Relaxed structures from a DFT study of C on Ta's site in Ta2O5 (C2/c)

They can include metastable forms and reference structures, such as a clean host or a free molecule. Learned potentials proposed many of the starting structures, and made any amorphous part.

A periodic cell (CO50Ta19, charge -1), relaxed in r2SCAN:
70
Lattice="6.4114 -7.3006 0.0282 -7.7548 -2.4335 5.341 -5.068 -7.3006 -5.3974" pbc="T T T"
Ta -0.824 -13.394 -4.131
C 1.989 -12.623 -4.092
O 1.162 -13.652 -4.004
Ta -3.628 -10.943 -3.962
O -1.752 -14.962 -3.392
O -1.785 -10.131 -3.389
O 2.111 -11.884 -3.024
O -4.283 -9.469 -2.867
O -7.184 -10.017 -2.618
O -0.832 -12.457 -2.545
O -0.743 -7.651 -2.537
O -3.322 -11.869 -1.995
O 3.15 -9.441 -2.006
O -3.262 -6.984 -1.834
Ta -7.838 -8.544 -1.466
Ta -1.509 -6.152 -1.547
Ta -1.408 -10.931 -1.423
O 0.394 -10.283 -1.389
O -6.084 -7.784 -1.43
O -6.041 -12.734 -1.339
Ta -4.297 -8.465 -1.288
O 0.337 -5.419 -1.291
Ta -4.247 -13.357 -1.206
Ta 2.169 -10.972 -1.239
Ta 2.079 -6.063 -1.243
O -8.813 -11.862 -0.796
O -2.452 -9.418 -0.71
O -2.454 -4.521 -0.714
O -2.513 -14.33 -0.649
O 3.982 -6.959 -0.643
O -4.961 -10.001 -0.166
O -4.941 -5.185 -0.224
O 1.435 -2.784 -0.184
O 1.47 -7.575 -0.088
O -7.928 -14.293 0.107
O -1.403 -11.915 0.107
O -7.775 -9.481 0.101
O -1.447 -2.16 0.118
O -5.167 -14.829 0.17
O -1.416 -7.024 0.165
O -10.233 -10.246 0.529
O -3.986 -2.817 0.583
O -3.912 -12.511 0.685
O -3.964 -7.677 0.696
O 2.469 -5.24 0.73
Ta -8.572 -10.98 1.177
Ta -2.119 -8.485 1.21
Ta -2.076 -3.692 1.202
O -6.729 -11.702 1.256
O -0.338 -9.277 1.305
O -6.715 -6.816 1.285
Ta -8.512 -6.133 1.267
Ta -4.993 -10.96 1.4
Ta -4.977 -6.066 1.427
O -0.324 -4.397 1.358
Ta 1.408 -8.569 1.456
O -3.134 -10.075 2.003
O -3.083 -5.235 1.953
O -9.349 -7.588 2.091
O -5.585 -4.605 2.526
O -5.664 -9.512 2.554
O 0.775 -7.125 2.664
O -2.089 -7.617 2.836
O -8.447 -5.081 2.787
O -4.619 -6.987 3.335
O -4.593 -2.12 3.321
Ta -2.759 -10.911 3.895
Ta -2.769 -6.091 3.904
O -0.996 -10.209 4.062
Ta -5.632 -3.605 4.176

A periodic cell (CO50Ta19, charge +1), relaxed in r2SCAN:
70
Lattice="6.4114 -7.3006 0.0282 -7.7548 -2.4335 5.341 -5.068 -7.3006 -5.3974" pbc="T T T"
Ta -0.642 -13.399 -4.114
Ta -3.593 -10.933 -4.083
O -5.135 -6.53 -3.805
O -1.737 -14.921 -3.399
O -1.77 -10.121 -3.421
C -4.099 -5.932 -3.163
O -4.276 -9.448 -2.921
O -0.784 -12.412 -2.568
O 1.971 -12.014 -2.633
O -7.173 -10.023 -2.583
O -0.917 -7.529 -2.618
O -3.288 -11.767 -2.092
O -3.515 -6.745 -2.138
O 3.123 -9.412 -2.048
Ta -1.375 -10.825 -1.538
Ta -7.865 -8.529 -1.526
Ta -1.444 -6.055 -1.473
O 0.364 -10.138 -1.355
O -6.107 -7.781 -1.422
O 0.328 -5.381 -1.391
Ta -4.171 -13.203 -1.337
O -6.017 -12.783 -1.323
Ta -4.359 -8.54 -1.317
Ta 2.133 -6.067 -1.24
Ta 2.13 -10.873 -1.133
O -8.792 -11.882 -0.827
O -2.469 -9.346 -0.81
O -2.585 -14.3 -0.687
O 3.993 -6.972 -0.654
O -2.457 -4.493 -0.697
O 1.4 -2.822 -0.309
O -4.996 -10.019 -0.226
O 1.452 -7.545 -0.127
O -4.994 -5.096 -0.127
O -1.5 -11.852 0.045
O -7.798 -14.386 0.079
O -7.84 -9.423 0.089
O -1.495 -7.033 0.054
O -1.436 -2.172 0.11
O -10.31 -10.378 0.477
O -4.021 -12.557 0.611
O -3.96 -7.664 0.587
O 2.522 -5.21 0.69
O -3.949 -2.765 0.669
Ta -8.614 -10.91 1.114
Ta -8.498 -6.007 1.118
Ta -2.158 -8.563 1.206
O -10.822 -8.087 1.192
O -6.779 -6.816 1.242
Ta -2.065 -3.709 1.239
O -6.776 -11.684 1.256
O -0.345 -9.227 1.265
O -0.298 -4.396 1.348
Ta -5.058 -10.982 1.388
Ta 1.405 -8.508 1.449
Ta -4.992 -6.108 1.411
O -3.14 -10.101 1.932
O -9.699 -7.519 1.948
O -3.075 -5.246 1.943
O -5.642 -9.489 2.53
O -5.607 -4.64 2.489
O 0.763 -7.073 2.615
O -8.53 -5.159 2.746
O -2.092 -7.601 2.755
O -4.593 -7.001 3.319
O -4.623 -2.095 3.308
Ta -2.791 -10.949 3.899
Ta -2.752 -6.098 3.902
O -1.031 -10.223 3.976
Ta -5.669 -3.616 4.084

A periodic cell (CO50Ta19, charge +3), relaxed in r2SCAN:
70
Lattice="6.4114 -7.3006 0.0282 -7.7548 -2.4335 5.341 -5.068 -7.3006 -5.3974" pbc="T T T"
Ta -0.796 -13.34 -4.146
Ta -3.617 -10.879 -4.043
O -5.296 -6.617 -3.63
O -1.76 -14.914 -3.409
O -1.786 -10.047 -3.417
O -4.312 -9.442 -2.893
C -4.431 -6.059 -2.872
O 2.038 -12.074 -2.743
O -0.828 -12.367 -2.584
O -7.164 -9.994 -2.603
O -0.901 -7.602 -2.549
O -3.296 -11.731 -2.091
O -3.623 -6.782 -2.111
O 3.118 -9.435 -2.046
Ta -1.374 -10.809 -1.513
Ta -7.849 -8.505 -1.508
Ta -1.42 -6.061 -1.485
Ta -4.183 -13.175 -1.353
O 0.383 -10.167 -1.367
O 0.323 -5.367 -1.4
O -6.041 -12.738 -1.336
O -6.099 -7.79 -1.334
Ta 2.13 -6.066 -1.285
Ta -4.392 -8.643 -1.235
Ta 2.148 -10.878 -1.111
O -2.533 -14.24 -0.754
O -2.48 -9.335 -0.768
O -8.883 -11.8 -0.724
O 3.973 -6.965 -0.687
O -2.453 -4.508 -0.745
O -5.01 -10.123 -0.221
O -4.984 -5.127 -0.177
O 1.449 -2.588 -0.178
O 1.443 -7.517 -0.137
O -7.783 -14.373 0.066
O -1.495 -11.849 0.056
O -7.806 -9.446 0.089
O -1.506 -7.011 0.066
O -1.437 -2.167 0.098
O -4.038 -12.635 0.625
O -10.279 -9.901 0.643
O -3.981 -7.669 0.616
O -3.961 -2.763 0.636
O 2.501 -5.166 0.674
O -10.445 -8.472 0.824
Ta -8.475 -6.037 1.092
Ta -8.478 -10.938 1.169
Ta -2.128 -8.533 1.225
Ta -2.057 -3.68 1.233
O -6.749 -11.7 1.332
O -0.34 -9.211 1.284
O -6.742 -6.79 1.272
O -0.296 -4.379 1.316
Ta -4.98 -11.018 1.438
Ta 1.411 -8.463 1.441
Ta -4.957 -6.117 1.39
O -9.483 -7.824 1.733
O -3.138 -10.102 1.928
O -3.118 -5.197 1.966
O -5.639 -9.486 2.496
O -5.65 -4.565 2.46
O 0.743 -7.049 2.607
O -8.587 -5.187 2.725
O -2.134 -7.552 2.773
O -4.628 -6.939 3.33
O -4.611 -2.06 3.31
Ta -2.758 -10.939 3.895
Ta -2.769 -6.056 3.913
O -1.017 -10.189 3.983
Ta -5.641 -3.586 3.99

A periodic cell (CO50Ta19, charge +2, atomic moments summing to 0.8 μB), relaxed in r2SCAN:
70
Lattice="6.4114 -7.3006 0.0282 -7.7548 -2.4335 5.341 -5.068 -7.3006 -5.3974" pbc="T T T"
Ta -0.787 -13.334 -4.135
Ta -3.601 -10.872 -4.072
O -5.315 -6.608 -3.608
O -1.762 -14.905 -3.382
O -1.792 -10.049 -3.443
O -4.305 -9.422 -2.924
C -4.417 -6.056 -2.869
O 2.073 -12.069 -2.765
O -0.825 -12.357 -2.584
O -7.169 -9.984 -2.586
O -0.916 -7.555 -2.584
O -3.293 -11.73 -2.096
O -3.633 -6.786 -2.112
O 3.15 -9.435 -2.049
Ta -1.379 -10.837 -1.463
Ta -7.867 -8.505 -1.496
Ta -1.356 -5.966 -1.532
O 0.397 -10.175 -1.369
Ta -4.161 -13.174 -1.333
O -6.021 -12.752 -1.307
Ta -4.384 -8.643 -1.254
O -6.115 -7.811 -1.314
Ta 2.17 -6.064 -1.275
O 0.391 -5.337 -1.295
Ta 2.158 -10.876 -1.116
O -2.495 -9.337 -0.783
O -2.574 -14.278 -0.695
O -8.862 -11.817 -0.737
O 3.976 -6.937 -0.67
O -2.439 -4.484 -0.684
O 1.431 -2.673 -0.26
O -5.029 -10.123 -0.24
O -4.959 -5.138 -0.205
O 1.463 -7.529 -0.138
O -1.494 -11.853 0.044
O -7.785 -14.367 0.072
O -7.909 -9.454 0.103
O -1.522 -7.006 0.052
O -1.435 -2.136 0.114
O -10.395 -10.143 0.519
O -10.879 -8.912 0.471
O -4.011 -12.591 0.637
O -3.991 -7.683 0.598
O -3.961 -2.756 0.633
O 2.507 -5.169 0.689
Ta -8.451 -10.976 1.192
Ta -2.102 -8.465 1.183
Ta -8.514 -6.103 1.216
Ta -2.049 -3.672 1.239
O -0.333 -9.217 1.28
O -6.724 -6.79 1.261
O -0.292 -4.362 1.348
O -6.727 -11.694 1.362
Ta -4.935 -10.979 1.436
Ta 1.41 -8.463 1.441
Ta -4.957 -6.127 1.369
O -3.169 -10.051 1.927
O -3.099 -5.19 1.972
O -9.365 -7.511 2.093
O -5.638 -4.589 2.411
O -5.664 -9.477 2.503
O 0.757 -7.045 2.618
O -8.464 -5.024 2.722
O -2.113 -7.541 2.769
O -4.602 -6.947 3.314
O -4.61 -2.092 3.288
Ta -2.749 -10.918 3.897
Ta -2.756 -6.049 3.91
Ta -5.672 -3.605 3.946
O -1.017 -10.159 3.98

A periodic cell (CO50Ta19, atomic moments summing to 0.8 μB), relaxed in r2SCAN:
70
Lattice="6.4114 -7.3006 0.0282 -7.7548 -2.4335 5.341 -5.068 -7.3006 -5.3974" pbc="T T T"
Ta -0.864 -13.364 -4.162
C 1.95 -12.604 -4.113
O 1.122 -13.634 -4.02
Ta -3.684 -10.946 -3.953
O -1.788 -14.947 -3.396
O -1.822 -10.097 -3.403
O 2.085 -11.872 -3.041
O -4.332 -9.465 -2.871
O -0.88 -12.428 -2.575
O -7.229 -10.002 -2.628
O -0.761 -7.644 -2.566
O -3.361 -11.848 -2.017
O 3.123 -9.425 -2.018
O -3.286 -6.987 -1.862
Ta -1.542 -6.133 -1.568
Ta -7.88 -8.511 -1.499
O -6.083 -12.715 -1.367
Ta -1.441 -10.928 -1.42
O 0.36 -10.272 -1.408
O -6.129 -7.785 -1.412
Ta 2.138 -10.956 -1.266
Ta -4.323 -8.456 -1.303
Ta 2.044 -6.042 -1.276
O 0.301 -5.394 -1.318
Ta -4.294 -13.344 -1.224
O -8.867 -11.84 -0.804
O -2.552 -14.316 -0.674
O -2.493 -9.415 -0.718
O 3.944 -6.943 -0.662
O -2.489 -4.513 -0.733
O -4.975 -5.182 -0.257
O -5.011 -9.991 -0.185
O 1.432 -7.554 -0.119
O 1.432 -2.647 -0.122
O -5.213 -14.808 0.145
O -7.969 -14.269 0.086
O -1.425 -11.912 0.101
O -7.945 -9.491 0.091
O -1.443 -7.019 0.14
O -1.477 -2.14 0.112
O -10.254 -10.185 0.528
O -4.018 -2.8 0.569
O -3.932 -12.5 0.662
O -3.992 -7.678 0.672
O 2.423 -5.208 0.702
Ta -8.495 -11.059 1.206
Ta -2.122 -8.475 1.19
Ta -2.13 -3.669 1.182
O -6.711 -11.724 1.254
O -0.36 -9.274 1.287
O -6.749 -6.821 1.262
Ta -8.543 -6.128 1.258
O -0.366 -4.381 1.316
Ta -4.97 -10.93 1.386
Ta 1.379 -8.536 1.422
Ta -4.999 -6.102 1.362
O -3.141 -5.216 1.934
O -3.158 -10.066 1.985
O -9.39 -7.59 2.062
O -5.698 -9.498 2.524
O -5.653 -4.616 2.462
O 0.741 -7.109 2.642
O -2.128 -7.599 2.814
O -8.485 -5.078 2.779
O -4.66 -6.966 3.308
O -4.642 -2.11 3.309
Ta -2.786 -10.898 3.889
Ta -2.813 -6.071 3.874
O -1.02 -10.194 4.023
Ta -5.67 -3.629 4.029

A periodic cell (CO120Ta47, charge -1), relaxed in r2SCAN:
168
Lattice="-12.8228 0 -0.0563 -3.7247 7.3006 -10.7666 -3.7247 -7.3006 -10.7666" pbc="T T T"
O -10.522 -0.341 -19.565
O -13.065 0.268 -19.007
O -15.958 -0.335 -18.717
O -12.079 -2.09 -18.193
O -18.471 0.323 -18.03
Ta -16.722 1.165 -17.732
Ta -10.237 -1.19 -17.606
Ta -6.678 -1.167 -17.455
O -8.465 -0.481 -17.55
O -14.88 1.893 -17.493
Ta -13.131 1.259 -17.432
O -17.667 -2.101 -16.888
O -11.247 0.34 -16.865
O -17.681 2.785 -16.902
O -7.348 2.123 -16.354
O -7.358 -2.697 -16.31
O -13.757 -0.289 -16.33
O -10.239 -2.163 -16.038
O -16.636 0.29 -16.024
O -10.232 2.707 -16.026
O -12.747 -2.779 -15.488
O -12.741 2.085 -15.498
O -6.365 -0.368 -15.439
Ta -17.299 -1.181 -14.981
Ta -17.3 3.601 -14.977
Ta -10.901 -3.666 -14.911
Ta -10.934 1.182 -14.929
O -9.129 -4.361 -14.818
O -15.547 -1.963 -14.846
Ta -13.778 -1.239 -14.766
O -9.139 0.488 -14.845
O -15.537 2.923 -14.848
Ta -7.344 -3.638 -14.744
Ta -7.366 1.183 -14.747
Ta -13.771 3.675 -14.726
O -5.519 -2.771 -14.151
O -11.939 -0.362 -14.174
O -5.516 2.083 -14.168
O -11.884 4.505 -14.193
O -8.034 -2.153 -13.611
O -14.435 0.246 -13.629
O -8.015 2.702 -13.634
O -14.384 5.122 -13.62
O -14.463 -4.667 -13.506
O -17.329 -5.135 -13.371
O -17.329 -0.28 -13.359
O -10.895 2.132 -13.353
O -17.348 4.594 -13.414
O -10.918 -2.695 -13.345
O -7.02 -4.519 -12.783
O -13.457 -2.131 -12.785
O -7.016 0.361 -12.79
O -13.398 2.751 -12.819
O -7.013 5.21 -12.811
Ta -11.582 -6.079 -12.204
Ta -5.181 -3.599 -12.236
Ta -11.56 -1.196 -12.215
Ta -5.16 1.23 -12.217
O -16.207 1.937 -12.177
Ta -11.552 3.646 -12.233
O -9.78 4.365 -12.159
Ta -5.16 6.099 -12.227
Ta -8.035 -6.068 -12.063
O -9.804 -5.349 -12.141
O -16.205 -2.961 -12.114
O -9.797 -0.476 -12.128
Ta -14.428 1.236 -12.071
Ta -8.011 3.661 -12.055
Ta -14.408 -3.609 -11.99
Ta -8.018 -1.187 -12.046
Ta -14.439 6.128 -11.989
O -6.178 -2.045 -11.475
O -12.602 0.334 -11.484
O -6.178 2.783 -11.476
O -12.548 5.156 -11.537
O -12.662 -4.567 -11.42
O -15.111 -0.271 -10.954
O -15.124 4.536 -11.001
O -8.673 -2.692 -10.924
O -8.693 2.163 -10.929
O -8.672 7.047 -10.932
O -11.554 -2.169 -10.679
O -11.558 2.679 -10.658
O -11.516 -7.029 -10.644
O -15.313 -5.078 -10.625
O -5.256 -4.524 -10.646
O -5.168 0.29 -10.63
O -5.162 5.147 -10.645
O -13.974 6.796 -10.227
O -7.673 -5.213 -10.079
O -14.064 -2.757 -10.088
O -7.679 -0.335 -10.091
O -14.085 2.077 -10.126
O -7.678 4.526 -10.113
C -15.913 -5.313 -9.552
Ta -12.326 6.074 -9.576
Ta -5.906 -6.062 -9.531
Ta -12.247 -3.686 -9.487
Ta -5.835 -1.22 -9.52
Ta -12.247 1.205 -9.539
Ta -5.846 3.643 -9.528
O -10.467 5.347 -9.513
O -3.916 -6.337 -9.415
O -10.444 -4.355 -9.446
O -4.06 -1.931 -9.419
Ta -15.11 -1.21 -9.373
O -10.471 0.485 -9.44
Ta -8.699 1.204 -9.356
O -4.073 2.922 -9.425
Ta -15.12 3.634 -9.398
Ta -8.749 6.057 -9.363
Ta -8.696 -3.634 -9.338
O -6.847 -2.758 -8.771
O -13.278 -0.335 -8.792
O -6.861 2.096 -8.777
O -13.262 4.48 -8.808
O -13.086 -5.142 -8.676
O -2.97 -4.574 -8.427
O -2.941 5.146 -8.257
O -9.363 -2.132 -8.242
O -2.962 0.274 -8.206
O -9.374 2.695 -8.226
O -12.199 -2.631 -7.964
O -12.248 2.152 -7.963
O -5.844 4.595 -7.954
O -5.892 -5.124 -7.949
O -5.836 -0.256 -7.947
O -8.359 -4.493 -7.402
O -14.761 -2.118 -7.449
O -8.348 0.356 -7.402
O -14.767 2.778 -7.44
Ta -12.906 -1.182 -6.857
Ta -12.926 3.678 -6.867
Ta -6.518 -3.625 -6.816
O -4.697 -2.98 -6.776
Ta -6.512 1.242 -6.829
O -11.145 4.373 -6.767
Ta -9.372 -1.183 -6.656
O -11.141 -0.457 -6.731
O -4.736 1.953 -6.733
Ta -9.371 3.674 -6.664
Ta -2.921 -3.667 -6.647
Ta -2.959 1.254 -6.637
O -7.52 -2.069 -6.091
O -13.951 0.351 -6.12
O -7.532 2.784 -6.088
O -10.03 -2.691 -5.559
O -3.635 -0.265 -5.536
O -10.043 2.193 -5.509
O -12.939 -2.16 -5.291
O -6.514 0.279 -5.259
O -12.926 2.698 -5.295
O -2.652 -2.805 -4.793
O -9.021 -0.334 -4.713
O -2.617 2.091 -4.701
Ta -13.592 1.21 -4.179
O -5.404 -1.935 -4.079
Ta -7.186 -1.228 -4.137
O -11.819 0.496 -4.073
Ta -3.631 -1.238 -3.977
Ta -10.045 1.205 -3.948
O -1.795 -0.351 -3.399
O -8.209 2.108 -3.389
O -4.306 0.265 -2.862
O -7.173 -0.262 -2.568
O -9.67 0.333 -2.038
O -12.494 -0.497 -1.409
O -2.434 0.357 -0.706

A periodic cell (CO120Ta47, charge +1), relaxed in r2SCAN:
168
Lattice="-12.8228 0 -0.0563 -3.7247 7.3006 -10.7666 -3.7247 -7.3006 -10.7666" pbc="T T T"
O -7.501 0.778 -19.925
O -10.486 -0.321 -19.55
C -19.299 1.382 -19.329
O -13.048 0.306 -19.031
O -16.122 -0.23 -18.766
O -18.716 0.567 -18.306
O -12.074 -2.073 -18.191
Ta -10.245 -1.19 -17.615
Ta -16.66 1.265 -17.64
O -14.902 1.967 -17.607
O -8.463 -0.491 -17.516
Ta -13.088 1.287 -17.473
Ta -6.714 -1.24 -17.42
O -17.666 -2.052 -16.936
O -11.269 0.361 -16.893
O -17.678 2.805 -16.863
O -13.806 -0.235 -16.403
O -7.36 -2.704 -16.31
O -7.375 2.224 -16.219
O -16.685 0.289 -16.1
O -10.217 2.73 -16.055
O -10.239 -2.144 -16.029
O -12.746 -2.741 -15.506
O -6.331 -0.334 -15.508
O -12.737 2.089 -15.529
Ta -17.332 -1.229 -14.957
Ta -10.898 1.237 -14.967
Ta -10.902 -3.65 -14.925
O -15.541 -1.916 -14.877
O -15.514 2.91 -14.858
Ta -17.272 3.618 -14.924
O -9.124 -4.354 -14.811
Ta -13.777 -1.178 -14.841
O -9.131 0.49 -14.848
Ta -7.344 -3.678 -14.717
Ta -7.362 1.194 -14.706
Ta -13.748 3.672 -14.742
O -5.488 -2.774 -14.158
O -11.914 -0.338 -14.196
O -11.867 4.503 -14.202
O -5.488 2.091 -14.138
O -14.417 0.281 -13.671
O -14.377 5.117 -13.651
O -7.99 -2.153 -13.62
O -8 2.688 -13.58
O -14.446 -4.645 -13.54
O -17.299 -5.133 -13.378
O -17.305 -0.267 -13.391
O -10.874 2.139 -13.371
O -17.289 4.605 -13.369
O -10.906 -2.671 -13.349
O -13.416 -2.037 -12.879
O -6.979 -4.504 -12.778
O -6.975 0.342 -12.778
O -13.378 2.753 -12.825
O -6.982 5.227 -12.771
Ta -11.485 -1.097 -12.31
Ta -11.557 -6.096 -12.233
Ta -5.133 -3.648 -12.199
Ta -5.139 1.249 -12.204
O -16.185 1.935 -12.172
Ta -11.534 3.646 -12.229
Ta -5.145 6.102 -12.19
O -9.781 -5.352 -12.113
Ta -14.301 -3.477 -12.12
O -16.153 -3.02 -12.092
O -9.74 -0.449 -12.133
Ta -14.405 1.24 -12.089
O -9.763 4.369 -12.141
Ta -8.001 -6.044 -11.982
Ta -7.958 -1.21 -12.036
Ta -7.997 3.678 -12.024
Ta -14.439 6.111 -12.023
O -12.508 5.161 -11.55
O -12.7 -4.556 -11.453
O -6.146 -2.089 -11.467
O -12.567 0.348 -11.517
O -6.147 2.784 -11.451
O -15.078 -0.288 -10.98
O -15.118 4.492 -11.036
O -8.672 -2.702 -10.943
O -8.668 2.169 -10.914
O -8.65 7.046 -10.925
O -11.6 -2.129 -10.731
O -11.545 2.672 -10.657
O -11.559 -7 -10.639
O -5.111 -4.606 -10.626
O -5.138 0.27 -10.636
O -5.136 5.152 -10.608
O -14.127 -2.82 -10.16
O -13.998 6.676 -10.243
O -7.599 -5.196 -10.068
O -7.652 -0.345 -10.098
O -14.07 2.06 -10.131
O -7.657 4.527 -10.092
Ta -12.201 -3.566 -9.619
Ta -12.322 6.081 -9.583
Ta -5.706 -6.1 -9.478
O -14.537 -5.637 -9.546
O -10.463 -4.352 -9.488
Ta -5.813 -1.21 -9.511
O -10.452 0.477 -9.451
Ta -12.226 1.198 -9.539
Ta -5.815 3.636 -9.505
O -10.451 5.382 -9.485
Ta -8.667 -3.664 -9.366
O -4.048 -1.947 -9.416
Ta -15.108 -1.215 -9.391
Ta -8.679 1.199 -9.352
O -4.049 2.921 -9.399
Ta -15.085 3.623 -9.425
Ta -8.717 6.055 -9.358
O -13.419 -5.074 -8.795
O -6.841 -2.761 -8.786
O -13.257 -0.365 -8.823
O -6.844 2.093 -8.769
O -13.25 4.465 -8.815
O -9.347 -2.151 -8.26
O -2.951 0.27 -8.225
O -9.361 2.695 -8.232
O -2.927 5.144 -8.242
O -5.842 -5.099 -7.95
O -3.099 -4.704 -8.004
O -12.244 -2.703 -7.998
O -12.237 2.14 -7.959
O -5.821 -0.257 -7.938
O -5.836 4.594 -7.93
O -14.757 -2.099 -7.457
O -8.345 -4.48 -7.421
O -8.335 0.353 -7.405
O -14.756 2.771 -7.438
Ta -12.915 -1.194 -6.861
Ta -12.919 3.671 -6.884
Ta -6.496 -3.582 -6.846
O -11.142 -0.492 -6.778
Ta -6.505 1.245 -6.824
O -11.144 4.385 -6.782
O -4.729 -2.865 -6.721
Ta -9.366 -1.195 -6.681
Ta -2.953 1.246 -6.652
O -4.726 1.948 -6.729
Ta -9.373 3.672 -6.673
Ta -2.959 -3.543 -6.513
O -7.511 -2.058 -6.093
O -13.93 0.341 -6.127
O -7.523 2.795 -6.081
O -10.014 -2.699 -5.578
O -3.608 -0.257 -5.517
O -10.031 2.202 -5.516
O -12.916 -2.172 -5.3
O -6.504 0.285 -5.252
O -12.932 2.718 -5.297
O -2.605 -2.757 -4.676
O -9.016 -0.331 -4.722
O -2.607 2.093 -4.701
Ta -13.573 1.206 -4.186
Ta -7.169 -1.235 -4.148
O -11.803 0.496 -4.093
O -5.387 -1.911 -4.038
Ta -10.03 1.197 -3.964
Ta -3.623 -1.175 -3.918
O -1.766 -0.333 -3.37
O -8.195 2.122 -3.385
O -4.266 0.305 -2.811
O -7.165 -0.262 -2.565
O -9.674 0.34 -2.04
O -12.478 -0.472 -1.386
O -2.383 0.366 -0.652

A periodic cell (CO120Ta47, charge +3), relaxed in r2SCAN:
168
Lattice="-12.8228 0 -0.0563 -3.7247 7.3006 -10.7666 -3.7247 -7.3006 -10.7666" pbc="T T T"
O -17.726 -0.197 -20.817
O -7.654 0.634 -19.734
O -10.534 -0.347 -19.537
O -13.052 0.301 -19.033
C -6.803 1.203 -18.969
O -16.097 -0.315 -18.702
O -18.821 0.488 -18.264
O -12.074 -2.081 -18.169
Ta -10.246 -1.211 -17.574
Ta -16.628 1.232 -17.642
O -14.893 1.942 -17.576
Ta -13.068 1.264 -17.47
O -8.476 -0.53 -17.42
Ta -6.762 -1.382 -17.31
O -17.686 -2.088 -16.895
O -11.266 0.364 -16.863
O -17.666 2.766 -16.92
O -13.794 -0.24 -16.396
O -7.413 -2.822 -16.275
O -7.362 2.156 -16.286
O -16.698 0.272 -16.096
O -10.239 -2.17 -16.001
O -10.224 2.737 -16.025
O -12.75 -2.753 -15.489
O -6.349 -0.379 -15.473
O -12.747 2.105 -15.506
Ta -10.913 -3.667 -14.902
O -15.534 -1.919 -14.858
Ta -17.33 -1.25 -14.929
Ta -10.892 1.242 -14.928
Ta -17.268 3.607 -14.929
O -9.139 -4.399 -14.767
Ta -13.773 -1.18 -14.832
O -9.135 0.502 -14.808
O -15.51 2.914 -14.844
Ta -13.736 3.647 -14.753
Ta -7.353 1.184 -14.714
Ta -7.358 -3.76 -14.644
O -11.904 -0.33 -14.182
O -5.498 2.085 -14.159
O -11.927 4.545 -14.158
O -5.486 -2.801 -14.132
O -14.408 0.3 -13.675
O -7.988 -2.185 -13.609
O -8.008 2.695 -13.608
O -14.451 5.157 -13.635
O -14.449 -4.645 -13.549
O -17.304 -5.154 -13.379
O -17.305 -0.266 -13.38
O -17.293 4.598 -13.381
O -10.918 -2.677 -13.335
O -10.914 2.183 -13.342
O -13.414 -2.016 -12.872
O -6.978 0.338 -12.788
O -13.415 2.802 -12.8
O -6.992 5.212 -12.783
O -6.978 -4.541 -12.748
Ta -11.478 -1.097 -12.296
Ta -11.543 -6.102 -12.223
Ta -5.107 -3.664 -12.189
Ta -5.146 1.248 -12.197
O -16.192 1.945 -12.164
Ta -11.572 3.68 -12.213
Ta -5.15 6.092 -12.193
O -9.778 -5.356 -12.106
Ta -14.288 -3.467 -12.139
O -16.147 -3.02 -12.097
O -9.731 -0.457 -12.129
Ta -14.418 1.24 -12.085
O -9.794 4.376 -12.123
Ta -14.446 6.125 -12.09
Ta -8.016 -6.085 -12
Ta -7.948 -1.219 -12.039
Ta -8.017 3.664 -12.041
O -12.65 -4.525 -11.513
O -6.145 -2.119 -11.458
O -12.565 0.362 -11.515
O -6.167 2.779 -11.46
O -12.596 5.243 -11.443
O -15.069 -0.307 -10.99
O -8.675 -2.704 -10.937
O -8.679 2.168 -10.922
O -15.068 4.697 -10.889
O -8.668 7.022 -10.919
O -11.6 -2.133 -10.713
O -11.529 -7.03 -10.631
O -5.064 -4.662 -10.624
O -5.146 0.266 -10.635
O -11.578 2.709 -10.65
O -5.147 5.138 -10.62
O -14.149 -2.9 -10.156
O -7.618 -5.208 -10.06
O -7.655 -0.349 -10.1
O -14.088 2.08 -10.136
O -7.659 4.521 -10.094
O -14.147 -6.058 -9.91
Ta -12.19 -3.607 -9.654
Ta -5.848 -6.064 -9.495
O -10.45 -4.364 -9.485
Ta -5.82 -1.214 -9.508
O -10.464 0.493 -9.46
Ta -12.241 1.191 -9.548
Ta -5.819 3.628 -9.505
Ta -12.192 6.036 -9.531
O -4.057 -1.961 -9.432
Ta -15.117 -1.244 -9.407
Ta -8.684 1.198 -9.358
O -4.043 2.924 -9.432
Ta -15.091 3.627 -9.379
O -10.433 5.362 -9.405
Ta -8.68 -3.628 -9.347
Ta -8.644 6.056 -9.34
O -13.2 -5.399 -8.994
O -6.848 -2.767 -8.775
O -13.258 -0.388 -8.835
O -6.845 2.086 -8.769
O -13.251 4.513 -8.806
O -9.366 -2.15 -8.247
O -2.944 0.239 -8.229
O -9.357 2.694 -8.232
O -2.961 5.096 -8.179
O -3.024 -4.816 -8.12
O -12.307 -2.784 -8.012
O -12.252 2.148 -7.973
O -5.875 -5.115 -7.932
O -5.827 -0.269 -7.931
O -5.841 4.595 -7.933
O -14.78 -2.15 -7.487
O -8.346 -4.481 -7.406
O -8.344 0.348 -7.405
O -14.754 2.758 -7.445
Ta -12.922 -1.227 -6.888
Ta -12.909 3.654 -6.864
Ta -6.513 -3.589 -6.824
O -4.709 -2.927 -6.763
O -11.16 -0.519 -6.793
Ta -6.502 1.243 -6.825
O -11.144 4.371 -6.763
Ta -9.372 -1.179 -6.668
Ta -2.948 1.215 -6.655
O -4.718 1.926 -6.735
Ta -9.367 3.66 -6.666
Ta -2.945 -3.575 -6.511
O -7.523 -2.064 -6.083
O -13.93 0.306 -6.137
O -7.524 2.785 -6.072
O -10.027 -2.689 -5.554
O -3.614 -0.286 -5.525
O -10.04 2.186 -5.523
O -12.938 -2.2 -5.321
O -12.93 2.689 -5.295
O -6.508 0.281 -5.248
O -2.623 -2.798 -4.72
O -9.022 -0.333 -4.719
O -2.607 2.052 -4.692
Ta -13.574 1.176 -4.183
Ta -7.172 -1.222 -4.149
O -11.8 0.474 -4.082
O -5.4 -1.933 -4.049
Ta -10.035 1.203 -3.966
Ta -3.636 -1.196 -3.924
O -1.779 -0.359 -3.378
O -8.196 2.097 -3.381
O -4.295 0.288 -2.834
O -7.162 -0.268 -2.558
O -9.672 0.35 -2.015
O -12.49 -0.451 -1.361
O -2.423 0.339 -0.658
